Relaxed structures from a DFT study of Ta(CH3)(NH2)Cl2 adsorbed on N-terminated ε-TaN(10-11)

They can include metastable forms and reference structures, such as a clean host or a free molecule. Learned potentials proposed many of the starting structures, and made any amorphous part.

A slab (CCl2H5N49Ta49), relaxed in rev-vdW-DF2 with the first 56 atoms held:
106
Lattice="10.7408 0 0 0 10.4199 0 0 0 27.5" pbc="T T F"
N 3.712 1.023 6
N 9.083 3.628 6
N 3.712 6.233 6
N 9.083 8.838 6
Ta 5.541 0 6.553
Ta 0.17 2.605 6.553
Ta 5.541 5.21 6.553
Ta 0.17 7.815 6.553
Ta 2.224 0 6.961
N 7.594 0.559 6.961
Ta 7.594 2.605 6.961
N 2.224 3.164 6.961
Ta 2.224 5.21 6.961
N 7.594 5.769 6.961
Ta 7.594 7.815 6.961
N 2.224 8.374 6.961
Ta 9.648 0 7.369
Ta 4.277 2.605 7.369
Ta 9.648 5.21 7.369
Ta 4.277 7.815 7.369
N 0.735 1.023 7.922
N 6.106 3.628 7.922
N 0.735 6.233 7.922
N 6.106 8.838 7.922
N 5.292 1.023 8.447
N 10.662 3.628 8.447
N 5.292 6.233 8.447
N 10.662 8.838 8.447
Ta 7.12 0 9
Ta 1.75 2.605 9
Ta 7.12 5.21 9
Ta 1.75 7.815 9
Ta 3.803 0 9.408
N 9.174 0.559 9.408
Ta 9.174 2.605 9.408
N 3.803 3.164 9.408
Ta 3.803 5.21 9.408
N 9.174 5.769 9.408
Ta 9.174 7.815 9.408
N 3.803 8.374 9.408
Ta 0.486 0 9.816
Ta 5.857 2.605 9.816
Ta 0.486 5.21 9.816
Ta 5.857 7.815 9.816
N 2.315 1.023 10.369
N 7.685 3.628 10.369
N 2.315 6.233 10.369
N 7.685 8.838 10.369
N 6.872 1.023 10.894
N 1.501 3.628 10.894
N 6.872 6.233 10.894
N 1.501 8.838 10.894
Ta 8.7 0 11.447
Ta 3.33 2.605 11.447
Ta 8.7 5.21 11.447
Ta 3.33 7.815 11.447
N 0.006 0.548 11.847
N 5.393 3.188 11.806
Ta 5.383 5.216 11.85
Ta 0.024 7.793 11.85
N 5.385 8.365 11.847
Ta 0.018 2.592 11.863
N 0.021 5.754 11.867
Ta 5.399 10.404 11.856
Ta 7.435 2.607 12.285
Ta 2.078 5.217 12.282
Ta 7.441 7.807 12.265
Ta 2.061 10.404 12.263
N 3.881 1.008 12.773
N 9.268 3.629 12.808
N 3.89 6.241 12.805
N 9.275 8.828 12.786
N 8.401 6.199 13.341
N 8.422 0.978 13.377
N 3.049 3.613 13.367
N 3.055 8.827 13.358
Ta 4.919 2.612 13.81
Ta 10.363 5.211 13.942
Ta 4.984 7.829 13.921
Ta 10.357 10.416 13.915
N 1.635 0.554 14.328
Ta 1.494 2.563 14.256
N 6.968 3.164 14.33
N 1.636 5.809 14.322
Ta 1.496 7.815 14.272
N 7.015 8.395 14.315
Ta 6.859 10.391 14.274
Ta 6.909 5.218 14.4
Ta 3.729 0.08 14.591
Ta 9.104 7.828 14.584
Ta 9.119 2.587 14.668
Ta 3.756 5.217 14.668
N 5.373 6.274 15.141
N 0.023 3.554 15.16
N 0.002 8.795 15.158
N 5.42 1.059 15.263
Ta 5.736 2.878 16.328
N 6.954 4.605 16.638
Cl 8.116 1.706 16.792
Cl 3.762 4.323 17.035
H 7.902 4.508 17.006
H 6.486 5.355 17.162
H 4.039 1.47 18.045
C 5.093 1.798 18.117
H 5.71 0.9 18.281
H 5.167 2.432 19.02

A slab (CCl2H5N49Ta49), relaxed in rev-vdW-DF2 with the first 56 atoms held:
106
Lattice="10.7408 0 0 0 10.4199 0 0 0 27.5" pbc="T T F"
N 3.712 1.023 6
N 9.083 3.628 6
N 3.712 6.233 6
N 9.083 8.838 6
Ta 5.541 0 6.553
Ta 0.17 2.605 6.553
Ta 5.541 5.21 6.553
Ta 0.17 7.815 6.553
Ta 2.224 0 6.961
N 7.594 0.559 6.961
Ta 7.594 2.605 6.961
N 2.224 3.164 6.961
Ta 2.224 5.21 6.961
N 7.594 5.769 6.961
Ta 7.594 7.815 6.961
N 2.224 8.374 6.961
Ta 9.648 0 7.369
Ta 4.277 2.605 7.369
Ta 9.648 5.21 7.369
Ta 4.277 7.815 7.369
N 0.735 1.023 7.922
N 6.106 3.628 7.922
N 0.735 6.233 7.922
N 6.106 8.838 7.922
N 5.292 1.023 8.447
N 10.662 3.628 8.447
N 5.292 6.233 8.447
N 10.662 8.838 8.447
Ta 7.12 0 9
Ta 1.75 2.605 9
Ta 7.12 5.21 9
Ta 1.75 7.815 9
Ta 3.803 0 9.408
N 9.174 0.559 9.408
Ta 9.174 2.605 9.408
N 3.803 3.164 9.408
Ta 3.803 5.21 9.408
N 9.174 5.769 9.408
Ta 9.174 7.815 9.408
N 3.803 8.374 9.408
Ta 0.486 0 9.816
Ta 5.857 2.605 9.816
Ta 0.486 5.21 9.816
Ta 5.857 7.815 9.816
N 2.315 1.023 10.369
N 7.685 3.628 10.369
N 2.315 6.233 10.369
N 7.685 8.838 10.369
N 6.872 1.023 10.894
N 1.501 3.628 10.894
N 6.872 6.233 10.894
N 1.501 8.838 10.894
Ta 8.7 0 11.447
Ta 3.33 2.605 11.447
Ta 8.7 5.21 11.447
Ta 3.33 7.815 11.447
Ta 0.021 2.584 11.842
N 0.011 5.755 11.845
N 5.394 8.397 11.828
Ta 5.376 0.011 11.853
N 0.014 0.546 11.863
N 5.387 3.164 11.85
Ta 5.393 5.207 11.858
Ta 0.025 7.801 11.858
Ta 2.073 0.008 12.274
Ta 7.439 2.594 12.269
Ta 2.066 5.203 12.266
Ta 7.454 7.809 12.264
N 3.882 1.039 12.807
N 9.278 3.61 12.788
N 3.894 6.238 12.785
N 9.275 8.827 12.797
N 3.058 3.622 13.349
N 8.44 6.181 13.337
N 8.377 0.97 13.355
N 3.054 8.824 13.374
Ta 4.983 2.615 13.925
Ta 10.363 5.188 13.911
Ta 4.952 7.857 13.857
Ta 10.347 10.4 13.945
N 1.589 0.622 14.256
Ta 1.49 2.61 14.251
N 7.022 3.192 14.325
Ta 6.892 5.205 14.286
N 1.644 5.772 14.345
Ta 1.477 7.789 14.27
N 7.013 8.352 14.278
Ta 6.877 10.417 14.425
Ta 9.091 2.621 14.593
Ta 3.737 5.289 14.587
Ta 3.69 0.01 14.715
Ta 9.076 7.726 14.681
N 0.006 8.779 15.134
N 5.318 1.045 15.153
N 10.737 3.567 15.157
N 5.394 6.278 15.27
Ta 6.535 7.69 16.246
H 9.607 6.925 16.599
N 6.878 9.802 16.596
Cl 2.856 9.731 16.811
C 8.733 7.54 16.977
H 7.764 9.998 17.074
H 6.138 10.325 17.073
H 9.156 8.407 17.515
H 8.331 6.836 17.727
Cl 5.632 7.152 18.345

A slab (CCl2H5N49Ta49), relaxed in rev-vdW-DF2 with the first 56 atoms held:
106
Lattice="10.7408 0 0 0 10.4199 0 0 0 27.5" pbc="T T F"
N 3.712 1.023 6
N 9.083 3.628 6
N 3.712 6.233 6
N 9.083 8.838 6
Ta 5.541 0 6.553
Ta 0.17 2.605 6.553
Ta 5.541 5.21 6.553
Ta 0.17 7.815 6.553
Ta 2.224 0 6.961
N 7.594 0.559 6.961
Ta 7.594 2.605 6.961
N 2.224 3.164 6.961
Ta 2.224 5.21 6.961
N 7.594 5.769 6.961
Ta 7.594 7.815 6.961
N 2.224 8.374 6.961
Ta 9.648 0 7.369
Ta 4.277 2.605 7.369
Ta 9.648 5.21 7.369
Ta 4.277 7.815 7.369
N 0.735 1.023 7.922
N 6.106 3.628 7.922
N 0.735 6.233 7.922
N 6.106 8.838 7.922
N 5.292 1.023 8.447
N 10.662 3.628 8.447
N 5.292 6.233 8.447
N 10.662 8.838 8.447
Ta 7.12 0 9
Ta 1.75 2.605 9
Ta 7.12 5.21 9
Ta 1.75 7.815 9
Ta 3.803 0 9.408
N 9.174 0.559 9.408
Ta 9.174 2.605 9.408
N 3.803 3.164 9.408
Ta 3.803 5.21 9.408
N 9.174 5.769 9.408
Ta 9.174 7.815 9.408
N 3.803 8.374 9.408
Ta 0.486 0 9.816
Ta 5.857 2.605 9.816
Ta 0.486 5.21 9.816
Ta 5.857 7.815 9.816
N 2.315 1.023 10.369
N 7.685 3.628 10.369
N 2.315 6.233 10.369
N 7.685 8.838 10.369
N 6.872 1.023 10.894
N 1.501 3.628 10.894
N 6.872 6.233 10.894
N 1.501 8.838 10.894
Ta 8.7 0 11.447
Ta 3.33 2.605 11.447
Ta 8.7 5.21 11.447
Ta 3.33 7.815 11.447
Ta 0.02 2.593 11.849
Ta 0.017 7.806 11.838
N 5.383 8.381 11.826
N 0.019 0.552 11.856
N 5.385 3.161 11.858
Ta 5.388 5.205 11.866
N 0.009 5.769 11.856
Ta 5.388 10.412 11.852
Ta 2.079 0.004 12.282
Ta 7.443 2.607 12.259
Ta 2.066 5.208 12.27
Ta 7.433 7.805 12.263
N 3.9 1.019 12.819
N 9.274 3.627 12.785
N 3.892 6.238 12.802
N 9.279 8.83 12.792
N 8.424 1.006 13.331
N 3.047 3.591 13.348
N 8.398 6.195 13.348
N 3.018 8.804 13.348
Ta 10.371 0.002 13.941
Ta 5.003 2.601 13.926
Ta 10.332 5.232 13.923
Ta 4.946 7.834 13.888
Ta 6.894 10.398 14.248
N 1.635 0.605 14.31
Ta 1.478 2.608 14.262
N 7.009 3.232 14.305
Ta 6.825 5.239 14.296
N 1.61 5.751 14.304
N 6.997 8.386 14.298
Ta 1.576 7.766 14.425
Ta 9.088 2.645 14.59
Ta 3.691 5.204 14.631
Ta 9.093 7.861 14.602
Ta 3.733 10.381 14.691
N 5.426 0.964 15.115
N 10.728 3.586 15.162
N 10.696 8.815 15.172
N 5.36 6.293 15.287
H 3.804 4.247 16.537
Ta 4.036 7.414 16.547
N 1.906 7.515 16.63
H 1.373 6.671 16.858
C 3.463 5.241 16.992
H 1.467 8.305 17.109
Cl 3.462 9.898 17.104
H 2.472 5.044 17.419
H 4.2 5.289 17.819
Cl 5.782 7.692 18.085

A slab (CCl2H5N49Ta49), relaxed in rev-vdW-DF2 with the first 56 atoms held:
106
Lattice="10.7408 0 0 0 10.4199 0 0 0 27.5" pbc="T T F"
N 3.712 1.023 6
N 9.083 3.628 6
N 3.712 6.233 6
N 9.083 8.838 6
Ta 5.541 0 6.553
Ta 0.17 2.605 6.553
Ta 5.541 5.21 6.553
Ta 0.17 7.815 6.553
Ta 2.224 0 6.961
N 7.594 0.559 6.961
Ta 7.594 2.605 6.961
N 2.224 3.164 6.961
Ta 2.224 5.21 6.961
N 7.594 5.769 6.961
Ta 7.594 7.815 6.961
N 2.224 8.374 6.961
Ta 9.648 0 7.369
Ta 4.277 2.605 7.369
Ta 9.648 5.21 7.369
Ta 4.277 7.815 7.369
N 0.735 1.023 7.922
N 6.106 3.628 7.922
N 0.735 6.233 7.922
N 6.106 8.838 7.922
N 5.292 1.023 8.447
N 10.662 3.628 8.447
N 5.292 6.233 8.447
N 10.662 8.838 8.447
Ta 7.12 0 9
Ta 1.75 2.605 9
Ta 7.12 5.21 9
Ta 1.75 7.815 9
Ta 3.803 0 9.408
N 9.174 0.559 9.408
Ta 9.174 2.605 9.408
N 3.803 3.164 9.408
Ta 3.803 5.21 9.408
N 9.174 5.769 9.408
Ta 9.174 7.815 9.408
N 3.803 8.374 9.408
Ta 0.486 0 9.816
Ta 5.857 2.605 9.816
Ta 0.486 5.21 9.816
Ta 5.857 7.815 9.816
N 2.315 1.023 10.369
N 7.685 3.628 10.369
N 2.315 6.233 10.369
N 7.685 8.838 10.369
N 6.872 1.023 10.894
N 1.501 3.628 10.894
N 6.872 6.233 10.894
N 1.501 8.838 10.894
Ta 8.7 0 11.447
Ta 3.33 2.605 11.447
Ta 8.7 5.21 11.447
Ta 3.33 7.815 11.447
Ta 5.4 5.182 11.848
N 0.015 5.765 11.85
N 5.381 8.362 11.844
N 0.008 0.566 11.87
Ta 0.022 2.599 11.86
N 5.384 3.144 11.861
Ta 0.023 7.809 11.854
Ta 5.379 10.408 11.857
Ta 2.06 -0.001 12.289
Ta 7.435 2.609 12.265
Ta 2.072 5.204 12.262
Ta 7.439 7.811 12.261
N 3.886 1.018 12.797
N 9.265 3.63 12.784
N 3.917 6.211 12.783
N 9.28 8.85 12.799
N 3.038 3.597 13.332
N 8.429 6.229 13.33
N 3.072 8.788 13.332
N 8.396 1.007 13.395
Ta 10.284 0.018 13.927
Ta 4.975 2.575 13.931
Ta 10.338 5.22 13.922
Ta 4.996 7.781 13.905
Ta 6.831 10.378 14.249
N 6.979 3.199 14.315
Ta 6.89 5.214 14.269
N 1.659 5.774 14.319
Ta 1.525 7.786 14.265
N 7.011 8.367 14.331
N 1.619 0.579 14.356
Ta 1.537 2.659 14.353
Ta 9.017 2.701 14.636
Ta 3.729 5.23 14.591
Ta 9.102 7.855 14.591
Ta 3.695 10.321 14.675
N 5.376 0.948 15.149
N 10.716 3.636 15.134
N 5.381 6.17 15.159
N 0.039 8.803 15.296
N 9.744 1.073 15.921
Ta 1.291 10.088 16.267
H 9.076 0.491 16.436
H 4.299 9.298 16.413
H 10.329 1.563 16.617
Cl 1.867 2.066 16.945
C 3.335 9.556 16.979
H 3.155 8.564 17.425
H 3.617 10.264 17.776
Cl 0.406 9.594 18.411

A slab (CCl2H5N49Ta49), relaxed in rev-vdW-DF2 with the first 56 atoms held:
106
Lattice="10.7408 0 0 0 10.4199 0 0 0 27.5" pbc="T T F"
N 3.712 1.023 6
N 9.083 3.628 6
N 3.712 6.233 6
N 9.083 8.838 6
Ta 5.541 0 6.553
Ta 0.17 2.605 6.553
Ta 5.541 5.21 6.553
Ta 0.17 7.815 6.553
Ta 2.224 0 6.961
N 7.594 0.559 6.961
Ta 7.594 2.605 6.961
N 2.224 3.164 6.961
Ta 2.224 5.21 6.961
N 7.594 5.769 6.961
Ta 7.594 7.815 6.961
N 2.224 8.374 6.961
Ta 9.648 0 7.369
Ta 4.277 2.605 7.369
Ta 9.648 5.21 7.369
Ta 4.277 7.815 7.369
N 0.735 1.023 7.922
N 6.106 3.628 7.922
N 0.735 6.233 7.922
N 6.106 8.838 7.922
N 5.292 1.023 8.447
N 10.662 3.628 8.447
N 5.292 6.233 8.447
N 10.662 8.838 8.447
Ta 7.12 0 9
Ta 1.75 2.605 9
Ta 7.12 5.21 9
Ta 1.75 7.815 9
Ta 3.803 0 9.408
N 9.174 0.559 9.408
Ta 9.174 2.605 9.408
N 3.803 3.164 9.408
Ta 3.803 5.21 9.408
N 9.174 5.769 9.408
Ta 9.174 7.815 9.408
N 3.803 8.374 9.408
Ta 0.486 0 9.816
Ta 5.857 2.605 9.816
Ta 0.486 5.21 9.816
Ta 5.857 7.815 9.816
N 2.315 1.023 10.369
N 7.685 3.628 10.369
N 2.315 6.233 10.369
N 7.685 8.838 10.369
N 6.872 1.023 10.894
N 1.501 3.628 10.894
N 6.872 6.233 10.894
N 1.501 8.838 10.894
Ta 8.7 0 11.447
Ta 3.33 2.605 11.447
Ta 8.7 5.21 11.447
Ta 3.33 7.815 11.447
N 0.013 0.567 11.821
Ta 5.387 10.413 11.836
Ta 0.017 2.598 11.852
N 5.389 3.157 11.857
Ta 5.391 5.198 11.852
N 0.014 5.767 11.859
Ta 0.016 7.812 11.866
N 5.381 8.375 11.856
Ta 7.45 2.607 12.286
Ta 2.074 5.216 12.26
Ta 7.437 7.81 12.265
Ta 2.066 10.409 12.26
N 3.909 1.017 12.79
N 9.27 3.62 12.823
N 3.904 6.233 12.786
N 9.261 8.841 12.798
N 8.386 0.982 13.346
N 3.054 3.613 13.332
N 3.027 8.799 13.347
N 8.418 6.191 13.357
Ta 10.325 0.021 13.875
Ta 5.001 2.608 13.941
Ta 10.381 5.202 13.924
Ta 4.962 7.837 13.922
Ta 1.524 2.581 14.245
N 1.631 0.569 14.299
N 7.01 3.206 14.321
Ta 6.849 5.211 14.269
N 1.639 5.848 14.309
Ta 1.446 7.858 14.303
N 6.978 8.364 14.286
Ta 6.94 10.373 14.429
Ta 3.725 0.042 14.599
Ta 3.718 5.252 14.592
Ta 9.051 7.824 14.639
Ta 9.109 2.55 14.69
N 0.06 3.57 15.111
N 5.319 1.005 15.175
N 5.354 6.193 15.16
N 10.717 8.922 15.286
N 7.251 10.14 16.647
Ta 9.376 10.084 16.555
H 6.754 9.278 16.901
H 6.795 0.5 17.131
Cl 8.771 7.684 17.122
Cl 8.971 2.07 17.154
H 0.97 0.405 17.574
C 0.237 10.113 18.014
H 0.752 9.153 18.167
H 10.675 0.103 18.994
